Relaxed surfaces of ZrWGe4 (P6422)

Miller indices refer to the conventional cell with roughly a = 5.0 Å, c = 13.6 Å. A slab's termination, or an adsorbate's site, needn't be the most stable one. Unless it was free, the lattice is the bulk crystal's, which may come from another functional.

A (10-12) slab (72 Ge, 18 W and 18 Zr atoms), relaxed in RPBE with the first 56 atoms held:
108
Lattice="10.1385 0 0 0 16.343 0 0 0 26.1452" pbc="T T F"
Ge 3.612 6.789 6.443
Ge 8.681 6.789 6.443
Ge 1.449 15.785 6.43
Ge 6.518 15.785 6.43
Ge 0.079 4.715 6.751
Ge 5.148 4.715 6.751
Ge 2.348 12.757 6.822
Ge 7.418 12.757 6.822
Ge 3.244 1.357 7.177
Ge 8.313 1.357 7.177
Ge 1.097 9.717 7.437
Ge 6.166 9.717 7.437
Zr 4.011 15.087 7.434
Zr 9.08 15.087 7.434
W 1.243 7.079 7.725
W 6.312 7.079 7.725
Zr 2.52 3.888 7.977
Zr 7.589 3.888 7.977
W 0.15 12.063 8.405
W 5.219 12.063 8.405
Zr 3.778 8.894 8.628
Zr 8.847 8.894 8.628
Ge 1.425 14.346 8.682
Ge 6.494 14.346 8.682
W 1.272 0.707 8.941
W 6.342 0.707 8.941
Ge 3.915 6.139 8.9
Ge 8.984 6.139 8.9
Ge 5.048 3.018 9.079
Ge 10.117 3.018 9.079
Ge 2.622 11.292 9.221
Ge 7.691 11.292 9.221
Ge 3.809 0.043 9.837
Ge 8.879 0.043 9.837
Ge 1.265 5.342 9.934
Ge 6.334 5.342 9.934
Ge 1.269 8.157 10.036
Ge 6.338 8.157 10.036
Ge 3.782 13.66 9.99
Ge 8.851 13.66 9.99
Ge 2.552 2.327 10.605
Ge 7.622 2.327 10.605
Ge 0.016 10.412 10.574
Ge 5.086 10.412 10.574
W 3.864 4.606 11.18
W 8.933 4.606 11.18
Ge 3.87 7.408 11.21
Ge 8.939 7.408 11.21
Zr 1.284 12.782 11.169
Zr 6.353 12.782 11.169
Ge 1.294 15.529 11.223
Ge 6.364 15.529 11.223
Zr 0.007 1.517 11.823
Zr 5.076 1.517 11.823
W 2.528 9.688 11.823
W 7.597 9.688 11.823
Ge 1.294 3.849 12.424
Ge 6.362 3.849 12.423
Ge 3.868 11.969 12.436
Ge 8.938 11.968 12.436
Zr 1.283 6.593 12.475
Zr 6.352 6.594 12.475
W 3.864 14.771 12.467
W 8.934 14.771 12.466
Ge 2.551 0.709 13.038
Ge 7.621 0.708 13.038
Ge 0.016 8.966 13.071
Ge 5.086 8.965 13.073
Ge 1.268 11.223 13.61
Ge 6.337 11.223 13.61
Ge 3.781 5.718 13.658
Ge 8.849 5.72 13.655
Ge 1.265 14.034 13.71
Ge 6.335 14.035 13.71
Ge 3.809 2.992 13.808
Ge 8.878 2.994 13.805
Ge 2.621 8.093 14.409
Ge 7.69 8.092 14.413
Ge 5.047 0.018 14.568
Ge 10.116 0.018 14.567
W 1.272 2.33 14.704
W 6.343 2.328 14.704
Ge 3.918 13.237 14.745
Ge 8.982 13.239 14.745
Ge 1.427 5.04 14.974
Ge 6.495 5.037 14.972
Zr 3.78 10.484 15.02
Zr 8.853 10.484 15.021
W 0.146 7.317 15.242
W 5.214 7.317 15.247
Zr 2.52 15.487 15.666
Zr 7.59 15.491 15.667
W 1.238 12.298 15.923
W 6.311 12.294 15.924
Zr 4.014 4.285 16.215
Zr 9.084 4.288 16.211
Ge 1.103 9.653 16.214
Ge 6.168 9.654 16.216
Ge 3.252 1.67 16.464
Ge 8.321 1.674 16.463
Ge 7.45 6.649 16.809
Ge 2.394 6.659 16.803
Ge 0.074 14.659 16.891
Ge 5.147 14.654 16.891
Ge 1.456 3.595 17.216
Ge 6.525 3.592 17.217
Ge 3.604 12.586 17.203
Ge 8.68 12.58 17.202
